Relaxed crystal structures

AsF5 (P63/mmc), relaxed in rev-vdW-DF2:
{"group": "P6_3/mmc", "cell": {"a": 5.753, "c": 6.327}, "sites": [["As", "2c", "1/3", "2/3", 0.25], ["F", "4f", "1/3", "2/3", 0.5248], ["F", "6h", 0.1629, 0.3258, 0.25]]}

(AsF5)15(PF5) (P-6m2), relaxed in rev-vdW-DF2:
{"group": "P-6m2", "cell": {"a": 11.497, "c": 12.641}, "sites": [["P", "1a", 0, 0, 0], ["As", "3j", 0.5, 0.5, 0], ["As", "1b", 0, 0, 0.5], ["As", "3k", 0.5, 0.5, 0.5], ["As", "2i", "2/3", "1/3", 0.25], ["As", "6n", 0.1666, 0.8334, 0.2497], ["F", "3j", 0.922, 0.078, 0], ["F", "3j", 0.4147, 0.5853, 0], ["F", "6l", 0.6707, 0.586, 0], ["F", "2g", 0, 0, 0.1273], ["F", "6n", 0.5002, 0.4998, 0.1375], ["F", "3k", 0.9147, 0.0853, 0.5], ["F", "3k", 0.4147, 0.5853, 0.5], ["F", "6m", 0.6706, 0.5853, 0.5], ["F", "2g", 0, 0, 0.3624], ["F", "6n", 0.5, 0.5, 0.3624], ["F", "6n", 0.752, 0.248, 0.25], ["F", "6n", 0.2519, 0.7481, 0.2505], ["F", "12o", 0.2516, 0.004, 0.2493], ["F", "2i", "2/3", "1/3", 0.1124], ["F", "2i", "2/3", "1/3", 0.3876], ["F", "6n", 0.1672, 0.8328, 0.1122], ["F", "6n", 0.1662, 0.8338, 0.3872]]}

As15NF80 (P-6m2), relaxed in rev-vdW-DF2:
{"group": "P-6m2", "cell": {"a": 11.477, "c": 12.629}, "sites": [["N", "1a", 0, 0, 0], ["As", "3j", 0.4999, 0.5001, 0], ["As", "1b", 0, 0, 0.5], ["As", "3k", 0.5001, 0.4999, 0.5], ["As", "2i", "2/3", "1/3", 0.2501], ["As", "6n", 0.1663, 0.8337, 0.2488], ["F", "3j", 0.9305, 0.0695, 0], ["F", "3j", 0.4146, 0.5854, 0], ["F", "6l", 0.6711, 0.5867, 0], ["F", "2g", 0, 0, 0.1298], ["F", "6n", 0.5004, 0.4996, 0.1376], ["F", "3k", 0.9146, 0.0854, 0.5], ["F", "3k", 0.4147, 0.5853, 0.5], ["F", "6m", 0.671, 0.5854, 0.5], ["F", "2g", 0, 0, 0.3622], ["F", "6n", 0.5001, 0.4999, 0.3623], ["F", "6n", 0.7521, 0.2479, 0.25], ["F", "6n", 0.2518, 0.7482, 0.2521], ["F", "12o", 0.2523, 0.0046, 0.2474], ["F", "2i", "2/3", "1/3", 0.1123], ["F", "2i", "2/3", "1/3", 0.3878], ["F", "6n", 0.1685, 0.8315, 0.1113], ["F", "6n", 0.1644, 0.8356, 0.3865]]}

(NF4)(AsF6) (P4/n), relaxed in rev-vdW-DF2:
{"group": "P4/n", "origin": 2, "cell": {"a": 7.26, "c": 6.13}, "sites": [["N", "2a", 0.25, 0.75, 0], ["As", "2c", 0.25, 0.25, 0.3461], ["F", "2c", 0.25, 0.25, 0.6311], ["F", "2c", 0.25, 0.25, 0.0572], ["F", "8g", 0.3468, 0.473, 0.3409], ["F", "8g", 0.2941, 0.6067, 0.8755]]}

(AsF5)15(COF4) (Cm), relaxed in rev-vdW-DF2:
{"group": "Cm", "cell": {"a": 19.974, "b": 11.508, "c": 12.665, "beta": 90.44}, "sites": [["C", "2a", 0.0097, 0, 0.9726], ["O", "2a", 0.9542, 0, 0.0395], ["F", "2a", 0.9834, 0, 0.1447], ["F", "2a", 0.9811, 0, 0.8762], ["F", "4b", 0.0477, 0.0944, 0.9849], ["As", "2a", 0.5011, 0, 0.0013], ["F", "2a", 0.5003, 0, 0.1385], ["F", "2a", 0.5027, 0, 0.864], ["F", "2a", 0.4162, 0, -0.0017], ["F", "4b", 0.5429, 0.1288, 0.0027], ["As", "4b", 0.252, 0.2504, -0.0008], ["F", "4b", 0.2503, 0.2498, 0.1364], ["F", "4b", 0.2532, 0.2514, 0.8619], ["F", "4b", 0.1669, 0.2502, -0.0042], ["F", "4b", 0.2949, 0.378, 0.0014], ["F", "4b", 0.2947, 0.1228, 0.0002], ["As", "2a", -0.0005, 0, 0.5012], ["F", "2a", 0.0002, 0, 0.6388], ["F", "2a", -0.0014, 0, 0.3638], ["F", "2a", 0.9145, 0, 0.5015], ["F", "4b", 0.0419, 0.1278, 0.5012], ["As", "2a", 0.5001, 0, 0.5009], ["F", "2a", 0.5006, 0, 0.6382], ["F", "2a", 0.4997, 0, 0.3636], ["F", "2a", 0.415, 0, 0.5005], ["F", "4b", 0.5425, 0.1279, 0.501], ["As", "4b", 0.2494, 0.25, 0.499], ["F", "4b", 0.25, 0.2493, 0.6363], ["F", "4b", 0.2487, 0.2506, 0.3617], ["F", "4b", 0.1644, 0.2498, 0.499], ["F", "4b", 0.2921, 0.3777, 0.4995], ["F", "4b", 0.292, 0.1222, 0.4985], ["As", "2a", 0.1673, 0, 0.2457], ["F", "2a", 0.1618, 0, 0.3827], ["F", "2a", 0.1741, 0, 0.1092], ["F", "2a", 0.2522, 0, 0.2566], ["F", "4b", 0.1236, 0.1265, 0.2404], ["As", "2a", 0.6656, 0, 0.25], ["F", "2a", 0.6659, 0, 0.3873], ["F", "2a", 0.6654, 0, 0.1127], ["F", "2a", 0.7506, 0, 0.2506], ["F", "4b", 0.6231, 0.1279, 0.2498], ["As", "4b", 0.4152, 0.2486, 0.2513], ["F", "4b", 0.4169, 0.2525, 0.3887], ["F", "4b", 0.4138, 0.2439, 0.1144], ["F", "4b", 0.5003, 0.2519, 0.2503], ["F", "4b", 0.371, 0.3746, 0.2493], ["F", "4b", 0.3739, 0.1197, 0.2557], ["As", "2a", 0.1709, 0, 0.7455], ["F", "2a", 0.1783, 0, 0.8821], ["F", "2a", 0.1646, 0, 0.6085], ["F", "2a", 0.2557, 0, 0.7356], ["F", "4b", 0.1269, 0.1263, 0.7504], ["As", "2a", 0.667, 0, 0.75], ["F", "2a", 0.6677, 0, 0.8873], ["F", "2a", 0.6662, 0, 0.6127], ["F", "2a", 0.752, 0, 0.7499], ["F", "4b", 0.6246, 0.128, 0.75], ["As", "4b", 0.4172, 0.2494, 0.751], ["F", "4b", 0.4165, 0.2493, 0.8881], ["F", "4b", 0.4179, 0.2489, 0.6137], ["F", "4b", 0.5023, 0.2535, 0.7531], ["F", "4b", 0.3737, 0.3763, 0.7494], ["F", "4b", 0.376, 0.1202, 0.7499]]}

Li(AsF5)15(BF4) (P3m1), relaxed in rev-vdW-DF2:
{"group": "P3m1", "cell": {"a": 11.551, "c": 12.523}, "sites": [["B", "1a", 0, 0, 0.9962], ["Li", "1a", 0, 0, 0.1681], ["F", "1a", 0, 0, 0.8872], ["F", "3d", 0.9347, 0.0653, 0.0441], ["As", "3d", 0.4997, 0.5003, -0.001], ["F", "3d", 0.4149, 0.5851, -0.0071], ["F", "6e", 0.6693, 0.5854, 0.0026], ["F", "3d", 0.4956, 0.5044, 0.1382], ["F", "3d", 0.5036, 0.4964, 0.8604], ["As", "1a", 0, 0, 0.4695], ["F", "3d", 0.9157, 0.0843, 0.4642], ["F", "1a", 0, 0, 0.3253], ["F", "1a", 0, 0, 0.6068], ["As", "3d", 0.5004, 0.4996, 0.5012], ["F", "3d", 0.4155, 0.5845, 0.502], ["F", "6e", 0.6704, 0.5856, 0.5], ["F", "3d", 0.4999, 0.5001, 0.3621], ["F", "3d", 0.5015, 0.4985, 0.6396], ["As", "1c", "2/3", "1/3", 0.2512], ["F", "3d", 0.7517, 0.2483, 0.2515], ["F", "1c", "2/3", "1/3", 0.1127], ["F", "1c", "2/3", "1/3", 0.39], ["As", "3d", 0.1731, 0.8269, 0.2471], ["F", "3d", 0.2573, 0.7427, 0.2635], ["F", "6e", 0.2494, -0.0033, 0.24], ["F", "3d", 0.1836, 0.8164, 0.1105], ["F", "3d", 0.1643, 0.8357, 0.3854], ["As", "1c", "2/3", "1/3", 0.7513], ["F", "3d", 0.7515, 0.2485, 0.7508], ["F", "1c", "2/3", "1/3", 0.6121], ["F", "1c", "2/3", "1/3", 0.8899], ["As", "3d", 0.1649, 0.8351, 0.7508], ["F", "3d", 0.2498, 0.7502, 0.7419], ["F", "6e", 0.2502, 0.0048, 0.7535], ["F", "3d", 0.1603, 0.8397, 0.6116], ["F", "3d", 0.1703, 0.8297, 0.8887]]}

(AsF5)15(COF4) (Cm), relaxed in r2SCAN+D4:
{"group": "Cm", "cell": {"a": 19.519, "b": 11.235, "c": 12.376, "beta": 90.43}, "sites": [["C", "2a", 0.0094, 0, 0.9715], ["O", "2a", 0.9527, 0, 0.0387], ["F", "2a", 0.9822, 0, 0.1452], ["F", "2a", 0.9813, 0, 0.873], ["F", "4b", 0.0478, 0.0959, 0.9848], ["As", "2a", 0.5009, 0, 0.0003], ["F", "2a", 0.5, 0, 0.1394], ["F", "2a", 0.5027, 0, 0.8612], ["F", "2a", 0.415, 0, -0.003], ["F", "4b", 0.543, 0.1304, 0.0017], ["As", "4b", 0.2515, 0.2497, -0.0003], ["F", "4b", 0.25, 0.2489, 0.1388], ["F", "4b", 0.2525, 0.251, 0.8605], ["F", "4b", 0.1654, 0.2489, -0.0033], ["F", "4b", 0.2945, 0.3793, 0.002], ["F", "4b", 0.2951, 0.1211, 0.0003], ["As", "2a", -0.0003, 0, 0.5003], ["F", "2a", 0.0005, 0, 0.6397], ["F", "2a", -0.0013, 0, 0.361], ["F", "2a", 0.9137, 0, 0.5009], ["F", "4b", 0.0426, 0.1293, 0.5002], ["As", "2a", 0.5003, 0, 0.5003], ["F", "2a", 0.5004, 0, 0.6395], ["F", "2a", 0.5003, 0, 0.3612], ["F", "2a", 0.4143, 0, 0.4993], ["F", "4b", 0.5432, 0.1295, 0.5008], ["As", "4b", 0.2496, 0.2501, 0.4996], ["F", "4b", 0.2497, 0.2482, 0.6387], ["F", "4b", 0.2492, 0.2519, 0.3605], ["F", "4b", 0.1636, 0.2495, 0.499], ["F", "4b", 0.2925, 0.3794, 0.5015], ["F", "4b", 0.2927, 0.1209, 0.4985], ["As", "2a", 0.1679, 0, 0.2468], ["F", "2a", 0.1619, 0, 0.3856], ["F", "2a", 0.1752, 0, 0.1086], ["F", "2a", 0.2537, 0, 0.2586], ["F", "4b", 0.1236, 0.128, 0.2412], ["As", "2a", 0.6657, 0, 0.25], ["F", "2a", 0.6662, 0, 0.3892], ["F", "2a", 0.6652, 0, 0.1109], ["F", "2a", 0.7517, 0, 0.2503], ["F", "4b", 0.6228, 0.1295, 0.25], ["As", "4b", 0.4154, 0.2486, 0.2509], ["F", "4b", 0.4176, 0.2547, 0.39], ["F", "4b", 0.4134, 0.2416, 0.1123], ["F", "4b", 0.5014, 0.2522, 0.249], ["F", "4b", 0.3705, 0.3761, 0.2477], ["F", "4b", 0.3736, 0.1183, 0.2575], ["As", "2a", 0.1712, 0, 0.7466], ["F", "2a", 0.1791, 0, 0.8849], ["F", "2a", 0.1645, 0, 0.6079], ["F", "2a", 0.2569, 0, 0.736], ["F", "4b", 0.1265, 0.1276, 0.7519], ["As", "2a", 0.6663, 0, 0.75], ["F", "2a", 0.6675, 0, 0.8891], ["F", "2a", 0.665, 0, 0.6108], ["F", "2a", 0.7523, 0, 0.7489], ["F", "4b", 0.6235, 0.1296, 0.7504], ["As", "4b", 0.4168, 0.2499, 0.75], ["F", "4b", 0.4153, 0.2493, 0.8888], ["F", "4b", 0.4183, 0.2498, 0.6109], ["F", "4b", 0.5029, 0.255, 0.7532], ["F", "4b", 0.3726, 0.3781, 0.748], ["F", "4b", 0.3756, 0.1188, 0.7479]]}

(AsF5)15(COF4) (Pm), relaxed in rev-vdW-DF2:
{"group": "Pm", "cell": {"a": 11.572, "b": 12.627, "c": 11.549, "beta": 119.85}, "sites": [["C", "1a", 0.9715, 0, 0.9727], ["O", "1a", 0.0973, 0, 0.9839], ["F", "1a", 0.1896, 0, 0.1259], ["F", "1a", 0.89, 0, 0.8408], ["F", "2c", 0.9507, 0.0861, 0.0278], ["As", "1a", 0.5046, 0, -0.0018], ["F", "2c", 0.5048, 0.1377, -0.0012], ["F", "1a", 0.4199, 0, 0.0834], ["F", "1a", 0.6741, 0, 0.0826], ["F", "1a", 0.4199, 0, 0.8288], ["As", "1a", 0.0033, 0, 0.4987], ["F", "2c", 0.0025, 0.1377, 0.4984], ["F", "1a", 0.9217, 0, 0.5872], ["F", "1a", 0.1723, 0, 0.58], ["F", "1a", 0.9168, 0, 0.3289], ["As", "1a", 0.5056, 0, 0.5046], ["F", "2c", 0.5054, 0.1377, 0.5048], ["F", "1a", 0.4172, 0, 0.5858], ["F", "1a", 0.6749, 0, 0.5903], ["F", "1a", 0.4261, 0, 0.3352], ["As", "1b", -0.0034, 0.5, 0.0008], ["F", "2c", -0.0035, 0.3621, 0.0009], ["F", "1b", 0.9111, 0.5, 0.0851], ["F", "1b", 0.1658, 0.5, 0.0859], ["F", "1b", 0.9119, 0.5, 0.8313], ["As", "1b", 0.4968, 0.5, 0.0011], ["F", "2c", 0.4969, 0.3623, 0.0011], ["F", "1b", 0.4119, 0.5, 0.086], ["F", "1b", 0.6661, 0.5, 0.0848], ["F", "1b", 0.4117, 0.5, 0.8314], ["As", "1b", -0.0038, 0.5, 0.4995], ["F", "2c", -0.004, 0.3623, 0.4994], ["F", "1b", 0.9128, 0.5, 0.5859], ["F", "1b", 0.1655, 0.5, 0.5841], ["F", "1b", 0.9115, 0.5, 0.33], ["As", "1b", 0.498, 0.5, 0.4994], ["F", "2c", 0.4982, 0.3623, 0.4994], ["F", "1b", 0.4132, 0.5, 0.5845], ["F", "1b", 0.6673, 0.5, 0.5839], ["F", "1b", 0.4123, 0.5, 0.3299], ["As", "2c", 0.1661, 0.2497, 0.3346], ["F", "2c", 0.1725, 0.1126, 0.3453], ["F", "2c", 0.1608, 0.3872, 0.3263], ["F", "2c", 0.2477, 0.2469, 0.2463], ["F", "2c", 0.9968, 0.2455, 0.2494], ["F", "2c", 0.252, 0.2574, 0.504], ["As", "2c", 0.667, 0.2498, 0.3353], ["F", "2c", 0.6711, 0.1123, 0.3369], ["F", "2c", 0.663, 0.3875, 0.3339], ["F", "2c", 0.7511, 0.252, 0.2497], ["F", "2c", 0.4977, 0.2467, 0.2509], ["F", "2c", 0.752, 0.2511, 0.505], ["As", "2c", 0.1699, 0.2495, 0.8306], ["F", "2c", 0.184, 0.1142, 0.816], ["F", "2c", 0.157, 0.3858, 0.8424], ["F", "2c", 0.2515, 0.2707, 0.7443], ["F", "2c", 1.0011, 0.2384, 0.7521], ["F", "2c", 0.2539, 0.2394, -0.0003], ["As", "2c", 0.6617, 0.2508, 0.8322], ["F", "2c", 0.6527, 0.1136, 0.8298], ["F", "2c", 0.6683, 0.3884, 0.8328], ["F", "2c", 0.7521, 0.2457, 0.753], ["F", "2c", 0.4925, 0.2571, 0.7447], ["F", "2c", 0.7449, 0.2501, 0.0018]]}
